Relaxed point defects in SiS2 (P-3m1)

Each is one defect in a periodic cell, named by the atoms that it adds and removes. Nearby atoms may have rearranged, and its site needn't be the most stable one. Unless it was free, the lattice is the bulk crystal's, which may come from another functional.

As in place of one S atom (AsS35Si18, charge +1), relaxed in r2SCAN+rVV10:
54
Lattice="9.8436 0 0 4.9218 8.5248 0 0 0 11.7876" pbc="T T T"
Si 6.569 0.023 0.077
Si 4.919 8.467 0.06
Si 8.079 8.515 0.079
S 8.233 4.72 1.247
S 11.431 4.742 1.198
S 6.628 1.92 1.326
S 4.881 4.604 1.25
S 6.539 7.385 1.332
S 2.58 1.862 1.441
S 13.09 7.504 1.352
S 9.786 7.634 1.35
As 9.98 1.702 1.685
S 1.656 0.927 4.625
S 4.924 0.947 4.595
S 8.205 0.939 4.602
S 3.285 3.786 4.594
S 6.572 3.787 4.589
S 9.853 3.791 4.603
S 4.927 6.626 4.593
S 8.215 6.628 4.598
S 11.487 6.629 4.595
Si 1.645 2.838 5.912
Si 4.924 2.835 5.9
Si 8.201 2.836 5.903
Si 3.282 5.678 5.9
Si 6.567 5.676 5.898
Si 9.847 5.681 5.908
Si 4.919 8.509 5.915
Si 8.212 8.511 5.92
Si 11.481 8.516 5.907
S 3.279 1.887 7.218
S 6.556 1.882 7.214
S 9.838 1.883 7.211
S 4.92 4.725 7.204
S 8.201 4.726 7.209
S 11.483 4.731 7.216
S 6.557 7.556 7.217
S 9.843 7.57 7.225
S 13.118 7.564 7.217
S 6.71 3.825 10.344
S 9.891 3.845 10.346
S 1.619 0.927 10.434
S 3.375 3.841 10.372
S 8.227 6.704 10.447
S 8.231 0.958 10.519
S 4.936 6.642 10.475
S 11.483 6.731 10.461
S 4.848 1.044 10.611
Si 1.71 2.95 11.496
Si 5.168 2.973 11.587
Si 6.609 5.664 11.727
Si 13.111 5.708 11.748
Si 8.366 2.861 11.753
Si 9.842 5.766 11.752

As in place of one S atom (AsS35Si18, charge +3), relaxed in r2SCAN+rVV10:
54
Lattice="9.8436 0 0 4.9218 8.5248 0 0 0 11.7876" pbc="T T T"
Si 4.928 2.741 0.022
Si 3.299 5.583 0.036
Si 6.567 5.587 0.038
Si 9.852 5.581 0.054
Si 8.224 8.403 0.124
Si 11.488 8.404 0.128
Si 4.935 8.306 0.264
S 8.222 4.545 1.325
S 11.464 4.539 1.334
S 4.924 4.6 1.316
S 3.255 1.812 1.374
S 6.605 1.812 1.375
S 6.601 7.371 1.445
S 9.845 7.452 1.412
S 13.093 7.379 1.453
As 9.832 1.667 2.676
S 8.291 1.118 4.3
S 1.556 1.162 4.297
S 3.298 3.922 4.475
S 6.546 3.915 4.473
S 9.838 4.062 4.49
S 4.929 6.75 4.5
S 4.928 0.973 4.571
S 8.211 6.772 4.584
S 11.473 6.774 4.599
Si 8.211 3.012 5.733
Si 11.458 3.019 5.729
Si 9.838 0.118 5.755
Si 4.913 2.949 5.773
Si 6.547 5.783 5.828
Si 13.133 5.784 5.831
Si 9.836 5.769 5.918
Si 8.322 8.522 5.982
Si 11.345 8.522 6.001
S 3.219 1.966 7.043
S 6.596 1.972 7.049
S 9.827 2.015 7.008
S 4.911 4.825 7.129
S 6.528 7.726 7.107
S 13.141 7.726 7.111
S 8.16 4.806 7.152
S 11.504 4.799 7.156
S 9.827 7.614 7.338
S 3.346 3.725 10.408
S 6.515 3.733 10.404
S 8.217 6.544 10.546
S 4.945 0.853 10.566
S 9.854 3.64 10.554
S 11.505 6.547 10.55
S 4.935 6.596 10.564
S 1.584 0.853 10.697
S 8.302 0.855 10.703
Si 1.833 2.837 11.666
Si 8.026 2.847 11.659

As in place of one S atom (AsS35Si18, charge +2, atomic moments summing to 0.6 μB), relaxed in r2SCAN+rVV10:
54
Lattice="9.8436 0 0 4.9218 8.5248 0 0 0 11.7876" pbc="T T T"
Si 4.879 2.791 0.027
Si 13.079 5.635 0.032
Si 6.507 5.634 0.066
Si 9.783 5.635 0.069
Si 8.148 8.462 0.085
Si 8.047 2.844 0.231
Si 11.411 8.454 0.151
Si 4.856 8.359 0.302
S 3.159 1.867 1.339
S 11.411 4.595 1.326
S 4.837 4.658 1.338
S 8.109 4.732 1.42
S 6.545 7.449 1.444
S 9.77 7.509 1.406
S 6.384 1.847 1.463
S 13.002 7.386 1.474
As 9.53 1.691 2.073
S 8.453 1.1 4.104
S 1.804 1.006 4.485
S 3.357 3.856 4.509
S 6.615 3.871 4.478
S 9.954 3.938 4.484
S 5.003 6.665 4.478
S 5.013 0.965 4.571
S 8.283 6.697 4.573
S 11.527 6.73 4.57
Si 0.127 0.057 5.68
Si 8.3 2.958 5.682
Si 1.729 2.918 5.809
Si 4.986 2.906 5.819
Si 3.35 5.741 5.82
Si 6.623 5.74 5.835
Si 3.329 0.052 5.881
Si 9.896 5.728 5.881
Si 11.352 8.468 6.007
S 6.695 1.922 7.032
S 9.873 1.932 6.988
S 13.196 7.708 7.034
S 8.246 4.737 7.13
S 4.984 4.792 7.141
S 6.566 7.647 7.13
S 3.339 1.953 7.155
S 11.547 4.787 7.158
S 9.826 7.587 7.286
S 3.322 3.792 10.387
S 8.152 6.585 10.537
S 4.894 0.896 10.557
S 6.558 3.724 10.554
S 9.773 3.683 10.629
S 4.88 6.643 10.578
S 11.448 6.6 10.551
S 1.522 0.907 10.656
S 8.211 0.924 10.796
Si 1.783 2.9 11.62
